Relaxed surfaces of ThPd5Cd2 (I4/mmm)

Miller indices refer to the conventional cell with roughly a = 4.2 Å, c = 15.9 Å. A slab's termination, or an adsorbate's site, needn't be the most stable one. Unless it was free, the lattice is the bulk crystal's, which may come from another functional.

A (001) slab (4 Cd, 10 Pd and 2 Th atoms), relaxed in RPBE with the first 4 atoms held:
16
Lattice="6.0694 0 0 0 6.0694 0 0 0 23.7659" pbc="T T F"
Th 0 0 11.961
Pd 3.035 0 11.961
Pd 0 3.035 11.961
Th 3.035 3.035 11.961
Cd 0 0 7.931
Cd 3.035 0 7.999
Cd 0 3.035 8.07
Pd 1.546 1.527 9.893
Pd 4.523 1.527 9.893
Pd 1.546 4.543 9.893
Pd 4.523 4.543 9.893
Pd 1.594 1.438 13.952
Pd 4.475 1.438 13.952
Pd 1.594 4.631 13.952
Pd 4.475 4.631 13.952
Cd 0 3.035 15.591

A (001) slab with H added as an adsorbate (4 Cd, 1 H, 10 Pd and 2 Th atoms), relaxed in RPBE with the first 11 atoms held:
17
Lattice="6.0694 0 0 0 6.0694 0 0 0 23.7659" pbc="T T F"
Cd 0 0 6.681
Cd 3.035 0 6.749
Cd 0 3.035 6.82
Pd 1.546 1.527 8.643
Pd 4.523 1.527 8.643
Pd 1.546 4.543 8.643
Pd 4.523 4.543 8.643
Th 0 0 10.711
Pd 3.035 0 10.711
Pd 0 3.035 10.711
Th 3.035 3.035 10.711
Pd 4.486 1.467 12.696
Pd 4.486 4.603 12.696
Pd 1.505 1.455 12.761
Pd 1.505 4.614 12.761
H 2.064 0 13.576
Cd 6.002 3.035 14.481

A (001) slab with H added as an adsorbate (4 Cd, 1 H, 10 Pd and 2 Th atoms), relaxed in RPBE with the first 11 atoms held:
17
Lattice="6.0694 0 0 0 6.0694 0 0 0 23.7659" pbc="T T F"
Cd 0 0 6.681
Cd 3.035 0 6.749
Cd 0 3.035 6.82
Pd 1.546 1.527 8.643
Pd 4.523 1.527 8.643
Pd 1.546 4.543 8.643
Pd 4.523 4.543 8.643
Th 0 0 10.711
Pd 3.035 0 10.711
Pd 0 3.035 10.711
Th 3.035 3.035 10.711
Pd 1.593 1.443 12.734
Pd 4.476 1.443 12.734
Pd 1.593 4.627 12.734
Pd 4.476 4.627 12.734
H 3.035 0 13.018
Cd 0 3.035 14.413

A (001) slab with H added as an adsorbate (4 Cd, 1 H, 10 Pd and 2 Th atoms), relaxed in RPBE with the first 11 atoms held:
17
Lattice="6.0694 0 0 0 6.0694 0 0 0 23.7659" pbc="T T F"
Cd 0 0 6.681
Cd 3.035 0 6.749
Cd 0 3.035 6.82
Pd 1.546 1.527 8.643
Pd 4.523 1.527 8.643
Pd 1.546 4.543 8.643
Pd 4.523 4.543 8.643
Th 0 0 10.711
Pd 3.035 0 10.711
Pd 0 3.035 10.711
Th 3.035 3.035 10.711
Pd 1.593 4.628 12.704
Pd 4.476 4.628 12.704
Pd 1.593 1.396 12.804
Pd 4.477 1.396 12.804
H 0 0.55 13.224
Cd 0 3.112 14.357

A (114) slab (6 Cd, 15 Pd and 3 Th atoms), relaxed in RPBE:
24
Lattice="6.0694 0 0 3.0347 10.1584 0 0 0 20.5797" pbc="T T F"
Cd 6.069 9.811 7.618
Cd 3.035 9.807 7.734
Pd 1.516 2.216 7.9
Pd 4.553 2.216 7.9
Th 6.069 4.788 7.911
Pd 3.035 4.732 7.967
Pd 4.526 7.252 8.027
Pd 7.613 7.252 8.027
Pd 1.454 0.349 10.201
Pd 4.616 0.349 10.201
Cd 6.069 8.076 10.235
Th 3.035 2.906 10.29
Pd 6.069 2.906 10.29
Cd 3.035 7.894 10.345
Pd 4.616 5.462 10.378
Pd 7.523 5.462 10.378
Pd 3.035 1.079 12.613
Pd 4.579 8.718 12.552
Pd 7.56 8.718 12.552
Th 6.069 1.024 12.669
Pd 1.516 3.595 12.68
Pd 4.553 3.595 12.68
Cd 6.069 6.163 12.845
Cd 3.035 6.159 12.962

A (114) slab with H added as an adsorbate (6 Cd, 1 H, 15 Pd and 3 Th atoms), relaxed in RPBE with the first 16 atoms held:
25
Lattice="6.0694 0 0 3.0347 10.1584 0 0 0 20.5797" pbc="T T F"
Cd 6.069 9.811 6.368
Cd 3.035 9.807 6.484
Pd 1.516 2.216 6.65
Pd 4.553 2.216 6.65
Pd 3.035 4.732 6.717
Th 6.069 4.788 6.661
Pd 4.526 7.252 6.777
Pd 7.613 7.252 6.777
Pd 1.454 0.349 8.951
Pd 4.616 0.349 8.951
Th 3.035 2.906 9.04
Pd 6.069 2.906 9.04
Cd 6.069 8.076 8.985
Pd 4.616 5.462 9.128
Pd 7.523 5.462 9.128
Cd 3.035 7.894 9.095
Pd 4.594 8.73 11.299
Pd 7.543 8.731 11.299
Th 6.066 0.987 11.398
Pd 3.031 1.089 11.431
Pd 1.527 3.596 11.468
Pd 4.534 3.594 11.468
Cd 6.067 6.137 11.6
Cd 3.032 6.219 11.681
H 3.024 2.755 12.271

A (114) slab with H added as an adsorbate (6 Cd, 1 H, 15 Pd and 3 Th atoms), relaxed in RPBE with the first 16 atoms held:
25
Lattice="6.0694 0 0 3.0347 10.1584 0 0 0 20.5797" pbc="T T F"
Cd 6.069 9.811 6.368
Cd 3.035 9.807 6.484
Pd 1.516 2.216 6.65
Pd 4.553 2.216 6.65
Pd 3.035 4.732 6.717
Th 6.069 4.788 6.661
Pd 4.526 7.252 6.777
Pd 7.613 7.252 6.777
Pd 1.454 0.349 8.951
Pd 4.616 0.349 8.951
Th 3.035 2.906 9.04
Pd 6.069 2.906 9.04
Cd 6.069 8.076 8.985
Pd 4.616 5.462 9.128
Pd 7.523 5.462 9.128
Cd 3.035 7.894 9.095
Pd 4.554 8.7 11.329
Pd 7.582 8.7 11.329
Th 6.064 1.061 11.42
Pd 1.533 3.565 11.446
Pd 4.531 3.566 11.447
Pd 3.028 1.084 11.494
Cd 6.068 6.092 11.583
Cd 3.033 6.135 11.708
H 6.068 9.436 12.057
